Relaxed surfaces of Ti6Ni7Al16 (Fm-3m)

Miller indices refer to the conventional cell with roughly a = 11.7 Å. A slab's termination, or an adsorbate's site, needn't be the most stable one. Unless it was free, the lattice is the bulk crystal's, which may come from another functional.

A (111) slab (32 Al, 14 Ni and 12 Ti atoms), relaxed in RPBE with the first 29 atoms held:
58
Lattice="8.4272 0 0 -4.2136 7.2981 0 0 0 27.088" pbc="T T F"
Al 0 1.654 6.058
Al -2.781 6.471 6.058
Al 2.781 6.471 6.058
Ti -1.414 4.049 6.277
Ti 1.414 4.049 6.277
Ti 0 6.498 6.277
Al 4.214 2.433 6.376
Ni 2.08 1.201 7.353
Ni 6.347 1.201 7.353
Ni 4.214 4.896 7.353
Al 0 0 8.273
Al 4.214 0.737 8.459
Al 2.745 3.28 8.459
Al 5.682 3.28 8.459
Ti 0 3.063 8.585
Ti -1.561 5.767 8.585
Ti 1.561 5.767 8.585
Al 2.007 1.159 9.968
Al 6.42 1.159 9.968
Al 4.214 4.98 9.968
Al 0 4.865 10.698
Ni 0 0 10.788
Ni 4.214 0 10.788
Ni -2.107 3.649 10.788
Ni 2.107 3.649 10.788
Al 4.214 2.433 10.878
Al 0 2.318 11.607
Al -2.206 6.139 11.607
Al 2.206 6.139 11.607
Ti 2.698 1.558 13.021
Ti 5.729 1.558 13.021
Ti 4.214 4.183 13.021
Al -1.479 4.012 13.124
Al 1.479 4.012 13.124
Al 0 6.573 13.124
Al 0 0 13.238
Ni 0 2.411 14.207
Ni -2.126 6.093 14.207
Ni 2.126 6.093 14.207
Al 0 4.865 15.232
Al 1.467 0.847 15.367
Al 6.96 0.847 15.367
Al 4.214 5.604 15.367
Ti 4.214 0.664 15.487
Ti 2.682 3.317 15.487
Ti 5.745 3.317 15.487
Al 0 2.5 16.949
Al -2.049 6.048 16.949
Al 2.049 6.048 16.949
Ni 2.14 1.235 17.617
Ni 6.287 1.235 17.617
Ni 4.214 4.827 17.617
Ni 0 4.865 17.604
Al 4.214 2.433 17.806
Al 0 0 18.069
Al -2.004 3.708 18.382
Al 2.004 3.708 18.382
Al 0 7.18 18.382

A (111) slab (32 Al, 14 Ni and 12 Ti atoms), relaxed in RPBE with the first 29 atoms held:
58
Lattice="8.4272 0 0 -4.2136 7.2981 0 0 0 27.088" pbc="T T F"
Al -2.007 3.706 6.213
Al 2.007 3.706 6.213
Al 0 7.183 6.213
Al 0 0 6.531
Al 4.214 2.433 6.805
Ni 2.14 1.235 6.982
Ni 6.287 1.235 6.982
Ni 4.214 4.827 6.982
Ni 0 4.865 6.979
Al 0 2.502 7.649
Al -2.047 6.047 7.649
Al 2.047 6.047 7.649
Ti 4.214 0.661 9.113
Ti 2.679 3.319 9.113
Ti 5.748 3.319 9.113
Al 1.473 0.85 9.234
Al 6.955 0.85 9.234
Al 4.214 5.598 9.234
Al 0 4.865 9.357
Ni 0 2.433 10.36
Ni -2.107 6.082 10.36
Ni 2.107 6.082 10.36
Al 0 0 11.342
Al -1.478 4.012 11.477
Al 1.478 4.012 11.477
Al 0 6.572 11.477
Ti 2.686 1.551 11.607
Ti 5.741 1.551 11.607
Ti 4.214 4.197 11.607
Al 0 2.313 12.988
Al -2.211 6.142 12.988
Al 2.211 6.142 12.988
Al 4.214 2.433 13.713
Ni 0 0 13.825
Ni 4.214 0.006 13.801
Ni 2.112 3.646 13.801
Ni 6.315 3.646 13.801
Al 0 4.865 13.926
Al 1.995 1.152 14.644
Al 6.432 1.152 14.644
Al 4.214 4.994 14.644
Ti 0 3.059 16.023
Ti -1.565 5.769 16.023
Ti 1.565 5.769 16.023
Al 4.214 0.736 16.136
Al 2.744 3.281 16.136
Al 5.683 3.281 16.136
Al 0 0 16.339
Ni 2.083 1.202 17.25
Ni 6.345 1.202 17.25
Ni 4.214 4.893 17.25
Al 4.214 2.433 18.22
Ti -1.414 4.049 18.324
Ti 1.414 4.049 18.324
Ti 0 6.498 18.324
Al 0 1.653 18.549
Al -2.782 6.472 18.549
Al 2.782 6.472 18.549

A (111) slab with H added as an adsorbate (32 Al, 1 H, 14 Ni and 12 Ti atoms), relaxed in RPBE with the first 29 atoms held:
59
Lattice="8.4272 0 0 -4.2136 7.2981 0 0 0 27.088" pbc="T T F"
Al -2.007 3.706 6.213
Al 2.007 3.706 6.213
Al 0 7.183 6.213
Al 0 0 6.531
Al 4.214 2.433 6.805
Ni 2.14 1.235 6.982
Ni 6.287 1.235 6.982
Ni 4.214 4.827 6.982
Ni 0 4.865 6.979
Al 0 2.502 7.649
Al -2.047 6.047 7.649
Al 2.047 6.047 7.649
Ti 4.214 0.661 9.113
Ti 2.679 3.319 9.113
Ti 5.748 3.319 9.113
Al 1.473 0.85 9.234
Al 6.955 0.85 9.234
Al 4.214 5.598 9.234
Al 0 4.865 9.357
Ni 0 2.433 10.36
Ni -2.107 6.082 10.36
Ni 2.107 6.082 10.36
Al 0 0 11.342
Al -1.478 4.012 11.477
Al 1.478 4.012 11.477
Al 0 6.572 11.477
Ti 2.686 1.551 11.607
Ti 5.741 1.551 11.607
Ti 4.214 4.197 11.607
Al 0 2.315 12.989
Al -2.209 6.141 12.989
Al 2.209 6.141 12.989
Al 4.214 2.433 13.714
Ni 0 0 13.83
Ni 4.214 0.006 13.799
Ni 2.112 3.646 13.799
Ni 6.315 3.646 13.799
Al 0 4.865 13.939
Al 1.995 1.152 14.641
Al 6.432 1.152 14.641
Al 4.214 4.995 14.641
Ti 0 3.05 16.028
Ti -1.572 5.773 16.028
Ti 1.572 5.773 16.028
Al 4.214 0.739 16.124
Al 2.746 3.28 16.124
Al 5.681 3.28 16.124
Al 0 0 16.344
Ni 2.091 1.207 17.262
Ni 6.336 1.207 17.262
Ni 4.214 4.884 17.262
Al 4.214 2.433 18.21
Ti -1.418 4.047 18.32
Ti 1.418 4.047 18.32
Ti 0 6.503 18.32
Al 0 1.645 18.557
Al -2.789 6.476 18.557
Al 2.789 6.476 18.557
H 0 4.865 19.389

A (111) slab with H added as an adsorbate (32 Al, 1 H, 14 Ni and 12 Ti atoms), relaxed in RPBE with the first 29 atoms held:
59
Lattice="8.4272 0 0 -4.2136 7.2981 0 0 0 27.088" pbc="T T F"
Al -2.007 3.706 6.213
Al 2.007 3.706 6.213
Al 0 7.183 6.213
Al 0 0 6.531
Al 4.214 2.433 6.805
Ni 2.14 1.235 6.982
Ni 6.287 1.235 6.982
Ni 4.214 4.827 6.982
Ni 0 4.865 6.979
Al 0 2.502 7.649
Al -2.047 6.047 7.649
Al 2.047 6.047 7.649
Ti 4.214 0.661 9.113
Ti 2.679 3.319 9.113
Ti 5.748 3.319 9.113
Al 1.473 0.85 9.234
Al 6.955 0.85 9.234
Al 4.214 5.598 9.234
Al 0 4.865 9.357
Ni 0 2.433 10.36
Ni -2.107 6.082 10.36
Ni 2.107 6.082 10.36
Al 0 0 11.342
Al -1.478 4.012 11.477
Al 1.478 4.012 11.477
Al 0 6.572 11.477
Ti 2.686 1.551 11.607
Ti 5.741 1.551 11.607
Ti 4.214 4.197 11.607
Al 0.001 2.314 12.985
Al -2.212 6.142 12.989
Al 2.21 6.14 12.985
Al 4.211 2.434 13.715
Ni 4.211 0.003 13.808
Ni 8.418 0.005 13.822
Ni 2.115 3.644 13.796
Ni 6.316 3.649 13.808
Al 0.004 4.863 13.925
Al 1.993 1.149 14.641
Al 6.42 1.158 14.637
Al 4.215 4.997 14.641
Ti -0.013 3.022 15.992
Ti 1.591 5.798 15.991
Al 4.206 0.745 16.138
Al 2.733 3.287 16.136
Al 5.67 3.282 16.138
Ti -1.523 5.744 16.05
Al 8.396 0.017 16.319
Ni 2.069 1.202 17.262
Ni 6.329 1.211 17.257
Ni 4.207 4.905 17.262
Al 4.204 2.437 18.223
Ti 1.309 4.109 18.257
Ti -1.465 4.069 18.354
Ti -0.043 6.529 18.353
Al -2.841 6.505 18.493
Al -0.024 1.676 18.557
Al 2.749 6.479 18.557
H -1.402 5.673 19.517
